Relaxed surfaces of In2PO5 (P-1)

Miller indices refer to the conventional cell with roughly a = 5.2 Å, b = 6.3 Å, c = 6.8 Å, alpha = 107.7°, beta = 109.2°, gamma = 95.8°. A slab's termination, or an adsorbate's site, needn't be the most stable one. Unless it was free, the lattice is the bulk crystal's, which may come from another functional.

A (10-2) slab (16 In, 40 O and 8 P atoms), relaxed in r2SCAN+rVV10:
64
Lattice="6.3473 0 0 3.2858 9.9456 0 0 0 26.548" pbc="T T F"
O 2.851 4.829 7.443
O 4.472 2.799 7.478
O 5.398 6.237 7.83
O 3.557 8.753 7.953
P 3.318 3.562 8.167
In 3.399 6.692 8.217
O 7.656 7.248 8.221
O 2.055 2.673 8.438
In 7.99 9.544 8.509
In 1.786 0.158 8.691
In 6.149 3.2 8.906
P 6.46 6.516 8.885
O 6.175 1.101 9.128
O 4.05 4.015 9.486
O 6.924 5.156 9.488
O 5.92 7.478 9.966
O 3.257 6.657 10.341
O 8.512 8.941 10.701
O 1.649 0.362 10.995
O 6.113 3.033 11.084
In 5.957 0.968 11.336
P 2.648 7.613 11.349
O 3.843 1.488 11.368
In 4.017 3.89 11.629
In 7.577 4.452 11.814
P 2.7 0.738 12.082
O 7.854 6.893 12.09
In 5.751 7.372 12.073
O 5.541 5.281 12.286
O 3.732 8.012 12.389
O 6.456 9.367 12.724
O 2.054 1.686 13.092
O 5.82 0.856 13.456
O 4.703 3.12 13.824
O 7.428 4.476 14.159
O 5.619 7.207 14.262
P 5.174 1.804 14.466
In 5.408 5.116 14.475
O 3.306 5.595 14.458
In 3.583 8.036 14.734
In 7.143 8.598 14.919
O 4.031 1.054 15.18
In 1.917 1.574 15.212
P 2.165 4.875 15.199
O 5.047 9.455 15.464
O 6.225 2.18 15.553
O 2.648 3.547 15.847
O 7.902 5.831 16.207
O 5.24 5.01 16.582
O 4.236 7.331 17.06
O 7.11 8.473 17.062
O 1.699 1.441 17.42
In 5.01 9.288 17.642
P 4.7 5.972 17.663
In 6.088 2.384 17.857
In 3.17 2.944 18.039
O 9.105 9.815 18.11
O 3.504 5.24 18.327
In 7.761 5.796 18.331
P 7.841 8.926 18.381
O 1.256 3.735 18.595
O 5.762 6.251 18.718
O 8.309 7.658 19.105
O 6.687 9.689 19.07

A (1-11) slab (16 In, 40 O and 8 P atoms), relaxed in r2SCAN+rVV10 with the first 24 atoms held:
64
Lattice="7.7716 0 0 -1.5812 7.6605 0 0 0 27.0526" pbc="T T F"
O 5.269 6.745 11.073
O 3.867 3.406 11.226
O 5.652 1.255 11.346
P 7.034 0.576 11.47
P -0.467 4.09 12.263
O 0.914 3.411 12.387
O 2.7 1.26 12.507
O -0.284 5.582 12.66
In 1.665 6.843 12.829
O 7.549 0.599 12.922
In 4.574 2.309 12.89
O 6.351 3.412 13.243
O 4.468 5.363 13.809
O 4.851 0.516 14.13
In 1.382 1.932 14.224
In 6.245 6.466 14.163
O 3.331 3.193 14.393
O 0.348 7.515 14.546
O 2.133 5.364 14.665
P 3.514 4.685 14.79
P 5.366 0.538 15.583
O 5.166 7.52 15.707
O -0.82 5.369 15.826
O 5.549 2.03 15.979
O 2.327 4.523 7.176
O 1.959 7.497 7.394
O 1.025 2.449 7.745
In 3.618 6.061 7.717
O 5.435 7.105 7.798
O -0.112 4.668 7.95
P 1.233 3.943 8.095
In 7.034 1.464 8.245
P 3.24 0.031 8.876
O 4.642 4.853 9.136
O 3.295 1.527 9.305
In 6.511 5.844 9.254
O 2.867 6.965 9.548
O 0.354 7.153 9.452
In 5.104 2.836 9.566
O 1.726 4.056 9.577
O 0.196 1.26 10.454
In 2.003 2.354 10.82
O 6.769 4.096 10.815
In 3.386 5.495 11.069
In -0.339 3.28 15.983
O 4.049 4.679 16.237
In 1.044 6.421 16.233
O 2.852 7.515 16.599
O 0.18 1.81 17.504
O 1.321 4.719 17.476
In 5.714 5.939 17.487
O 2.693 1.622 17.601
O -0.248 7.248 17.748
In 4.307 2.931 17.799
O 6.177 3.922 17.916
P 1.388 1.083 18.177
In 3.785 7.311 18.808
P 1.814 4.832 18.957
O 3.159 4.107 19.103
O 5.384 1.67 19.254
In 7.201 2.714 19.335
O 2.022 6.326 19.307
O 1.088 1.278 19.659
O 0.72 4.252 19.876

A (101) slab (16 In, 40 O and 8 P atoms), relaxed in r2SCAN+rVV10:
64
Lattice="6.3473 0 0 -1.5267 9.73 0 0 0 27.1986" pbc="T T F"
O 1.986 2.793 7.515
O 4.626 6.603 7.821
O 0.729 8.463 8.149
O 0.39 0.866 8.339
O 3.821 0.729 8.359
O -0.394 3.215 8.414
P 0.898 2.305 8.479
In -1.327 8.523 8.543
In 2.64 6.057 8.632
In -0.289 5.418 8.921
In 3.763 2.705 8.963
P 1.751 9.204 9.011
O 2.96 8.216 9.158
O 4.007 4.722 9.62
O 1.623 2.509 9.845
O -0.879 7.38 10.366
O 1.191 9.465 10.433
O 4.137 2.353 11.039
O 0.013 4.624 11.227
O 1.787 6.336 11.481
In 2.001 1.713 11.815
In 4.287 4.363 11.757
P 4.966 7.627 11.797
O 3.899 8.751 11.764
P 1.16 5.106 12.148
O 2.227 3.981 12.242
In 1.846 8.353 12.178
In 5.564 1.31 12.312
O 4.365 6.371 12.429
O -0.233 8.136 12.696
O 3.501 0.672 12.951
O 4.89 3.275 13.612
O 0.667 5.368 13.586
O 2.055 7.97 14.247
O 5.79 0.506 14.502
O 1.192 2.271 14.77
In -0.007 7.332 14.886
In 3.71 0.29 15.021
O 3.329 4.662 14.957
P 4.397 3.537 15.051
P 0.591 1.015 15.402
In 1.27 4.279 15.442
In 3.556 6.929 15.384
O 0.131 9.621 15.434
O 3.769 2.307 15.717
O 5.544 4.018 15.971
O 1.419 6.289 16.159
O 0.089 1.262 16.833
O 2.838 8.907 16.765
O 3.934 6.133 17.354
O 1.549 3.921 17.578
O 2.596 0.426 18.04
In 1.793 5.937 18.236
P 2.279 9.168 18.187
In -0.502 3.224 18.277
In 2.916 2.586 18.567
In 0.536 0.119 18.656
P 4.659 6.337 18.719
O -0.397 5.427 18.784
O 1.735 7.914 18.84
O -1.181 7.776 18.86
O 4.828 0.179 19.05
O 0.93 2.039 19.377
O 3.571 5.849 19.684

A (10-2) slab (24 In, 60 O and 12 P atoms), relaxed in r2SCAN+rVV10 with the first 32 atoms held:
96
Lattice="6.3473 0 0 3.2858 9.9456 0 0 0 32.8093" pbc="T T F"
O 5.81 0.825 13.431
O 4.718 3.105 13.815
O 7.431 4.541 14.167
O 5.616 7.197 14.27
P 5.207 1.789 14.45
In 5.384 5.103 14.445
O 3.296 5.648 14.489
In 3.552 8.029 14.701
In 7.096 8.621 14.978
O 4.066 1.057 15.19
In 1.978 1.602 15.233
P 2.156 4.916 15.229
O 5.032 9.453 15.409
O 6.278 2.164 15.511
O 2.644 3.599 15.864
O 7.9 5.88 16.247
O 5.298 4.987 16.562
O 4.206 7.268 16.946
O 6.92 8.704 17.298
O 1.819 1.414 17.401
P 4.695 5.952 17.58
In 4.872 9.265 17.576
O 9.132 9.811 17.62
In 6.102 2.246 17.831
In 3.299 2.838 18.109
O 3.554 5.219 18.32
In 7.814 5.765 18.364
P 7.991 9.079 18.359
O 1.235 3.67 18.539
O 5.767 6.326 18.642
O 8.48 7.762 18.994
O 4.103 0.097 19.378
O 2.859 4.832 7.435
O 4.481 2.801 7.473
O 5.405 6.238 7.838
O 3.562 8.751 7.952
P 3.325 3.563 8.16
In 3.406 6.691 8.22
O 7.662 7.248 8.23
O 2.061 2.676 8.431
In 7.993 9.542 8.506
In 1.791 0.155 8.696
In 6.157 3.202 8.904
P 6.466 6.517 8.894
O 6.18 1.102 9.123
O 4.054 4.019 9.479
O 6.933 5.156 9.493
O 5.925 7.477 9.976
O 3.269 6.657 10.345
O 8.516 8.935 10.698
O 1.649 0.359 11
O 6.116 3.033 11.08
In 5.957 0.967 11.326
P 2.648 7.609 11.348
O 3.84 1.487 11.359
In 4.014 3.879 11.616
In 7.578 4.457 11.82
P 2.703 0.738 12.087
O 7.856 6.884 12.085
In 5.759 7.379 12.089
O 5.533 5.281 12.273
O 3.724 8.007 12.4
O 6.466 9.368 12.726
O 2.063 1.685 13.1
O 4.787 9.182 19.71
O 6.732 1.5 20.084
O 3.126 2.861 20.409
O 7.665 5.586 20.536
P 0.862 0.184 20.722
In 7.439 3.489 20.721
O 5.342 3.983 20.725
In 5.62 6.411 20.989
In 2.837 6.989 21.194
P 4.202 3.258 21.461
O 9.358 9.381 21.45
In 7.241 9.9 21.483
O 7.082 7.835 21.729
O 1.916 0.563 21.809
O 4.682 1.932 22.111
O 3.581 4.211 22.465
O 7.273 3.39 22.833
O 6.265 5.711 23.317
O 2.797 6.849 23.33
O 7.018 9.766 23.686
P 6.732 4.35 23.915
In 7.041 7.666 23.906
In 1.775 0.767 24.113
In 5.205 1.326 24.304
O 4.79 8.192 24.379
O 5.536 3.619 24.58
In 3.445 4.177 24.589
P 3.526 7.304 24.65
O 3.289 2.116 24.857
O 7.793 4.63 24.972
O 8.718 8.066 25.336
O 3.991 6.035 25.374
